Relaxed structures: Cd3BiNAs2

Hydrostatic pressure was applied to Cd3BiNAs2. The atoms and the lattice relaxed at each pressure.

Cd3BiNAs2 (P-6m2), unstable to distortion according to a learned potential, relaxed in PBE (SIESTA):
{"group": "P-6m2", "cell": {"a": 4.433, "c": 11.328}, "sites": [["As", "2i", "2/3", "1/3", 0.274], ["Bi", "1e", "2/3", "1/3", 0], ["Cd", "1f", "2/3", "1/3", 0.5], ["Cd", "2g", 0, 0, 0.2149], ["N", "1a", 0, 0, 0]]}

Cd3BiNAs2 (P-6m2), at 1.5 GPa, relaxed in r2SCAN (VASP):
{"group": "P-6m2", "cell": {"a": 4.359, "c": 11.001}, "sites": [["As", "2i", "2/3", "1/3", 0.2743], ["Bi", "1e", "2/3", "1/3", 0], ["Cd", "1f", "2/3", "1/3", 0.5], ["Cd", "2g", 0, 0, 0.218], ["N", "1a", 0, 0, 0]]}

Cd3BiNAs2 (P-6m2), at 1.5 GPa, relaxed in LDA (VASP):
{"group": "P-6m2", "cell": {"a": 4.272, "c": 10.933}, "sites": [["As", "2i", "2/3", "1/3", 0.2742], ["Bi", "1e", "2/3", "1/3", 0], ["Cd", "1f", "2/3", "1/3", 0.5], ["Cd", "2g", 0, 0, 0.2148], ["N", "1a", 0, 0, 0]]}

Cd3BiNAs2 (P-6m2), at 1.5 GPa, relaxed in PBE (SIESTA):
{"group": "P-6m2", "cell": {"a": 4.39, "c": 11.24}, "sites": [["As", "2i", "2/3", "1/3", 0.2744], ["Bi", "1e", "2/3", "1/3", 0], ["Cd", "1f", "2/3", "1/3", 0.5], ["Cd", "2g", 0, 0, 0.2153], ["N", "1a", 0, 0, 0]]}

Cd3BiNAs2 (P-6m2), at 3 GPa, relaxed in r2SCAN (VASP):
{"group": "P-6m2", "cell": {"a": 4.322, "c": 10.943}, "sites": [["As", "2i", "2/3", "1/3", 0.2745], ["Bi", "1e", "2/3", "1/3", 0], ["Cd", "1f", "2/3", "1/3", 0.5], ["Cd", "2g", 0, 0, 0.2182], ["N", "1a", 0, 0, 0]]}

Cd3BiNAs2 (P-6m2), at 3 GPa, relaxed in LDA (VASP):
{"group": "P-6m2", "cell": {"a": 4.239, "c": 10.877}, "sites": [["As", "2i", "2/3", "1/3", 0.2745], ["Bi", "1e", "2/3", "1/3", 0], ["Cd", "1f", "2/3", "1/3", 0.5], ["Cd", "2g", 0, 0, 0.215], ["N", "1a", 0, 0, 0]]}

Cd3BiNAs2 (P-6m2), at 3 GPa, relaxed in PBE (SIESTA):
{"group": "P-6m2", "cell": {"a": 4.353, "c": 11.153}, "sites": [["As", "2i", "2/3", "1/3", 0.2745], ["Bi", "1e", "2/3", "1/3", 0], ["Cd", "1f", "2/3", "1/3", 0.5], ["Cd", "2g", 0, 0, 0.2159], ["N", "1a", 0, 0, 0]]}

Cd3BiNAs2 (P-6m2), at 4.5 GPa, relaxed in r2SCAN (VASP):
{"group": "P-6m2", "cell": {"a": 4.29, "c": 10.892}, "sites": [["As", "2i", "2/3", "1/3", 0.2747], ["Bi", "1e", "2/3", "1/3", 0], ["Cd", "1f", "2/3", "1/3", 0.5], ["Cd", "2g", 0, 0, 0.2182], ["N", "1a", 0, 0, 0]]}

Cd3BiNAs2 (P-6m2), at 4.5 GPa, relaxed in LDA (VASP):
{"group": "P-6m2", "cell": {"a": 4.21, "c": 10.827}, "sites": [["As", "2i", "2/3", "1/3", 0.2748], ["Bi", "1e", "2/3", "1/3", 0], ["Cd", "1f", "2/3", "1/3", 0.5], ["Cd", "2g", 0, 0, 0.2151], ["N", "1a", 0, 0, 0]]}

Cd3BiNAs2 (P-6m2), at 4.5 GPa, relaxed in PBE (SIESTA):
{"group": "P-6m2", "cell": {"a": 4.318, "c": 11.09}, "sites": [["As", "2i", "2/3", "1/3", 0.2748], ["Bi", "1e", "2/3", "1/3", 0], ["Cd", "1f", "2/3", "1/3", 0.5], ["Cd", "2g", 0, 0, 0.2157], ["N", "1a", 0, 0, 0]]}

Cd3BiNAs2 (P-6m2), at 6 GPa, relaxed in r2SCAN (VASP):
{"group": "P-6m2", "cell": {"a": 4.26, "c": 10.843}, "sites": [["As", "2i", "2/3", "1/3", 0.275], ["Bi", "1e", "2/3", "1/3", 0], ["Cd", "1f", "2/3", "1/3", 0.5], ["Cd", "2g", 0, 0, 0.2182], ["N", "1a", 0, 0, 0]]}

Cd3BiNAs2 (P-6m2), at 6 GPa, relaxed in LDA (VASP):
{"group": "P-6m2", "cell": {"a": 4.183, "c": 10.782}, "sites": [["As", "2i", "2/3", "1/3", 0.2751], ["Bi", "1e", "2/3", "1/3", 0], ["Cd", "1f", "2/3", "1/3", 0.5], ["Cd", "2g", 0, 0, 0.2151], ["N", "1a", 0, 0, 0]]}

Cd3BiNAs2 (P-6m2), at 6 GPa, relaxed in PBE (SIESTA):
{"group": "P-6m2", "cell": {"a": 4.29, "c": 11.024}, "sites": [["As", "2i", "2/3", "1/3", 0.275], ["Bi", "1e", "2/3", "1/3", 0], ["Cd", "1f", "2/3", "1/3", 0.5], ["Cd", "2g", 0, 0, 0.2161], ["N", "1a", 0, 0, 0]]}
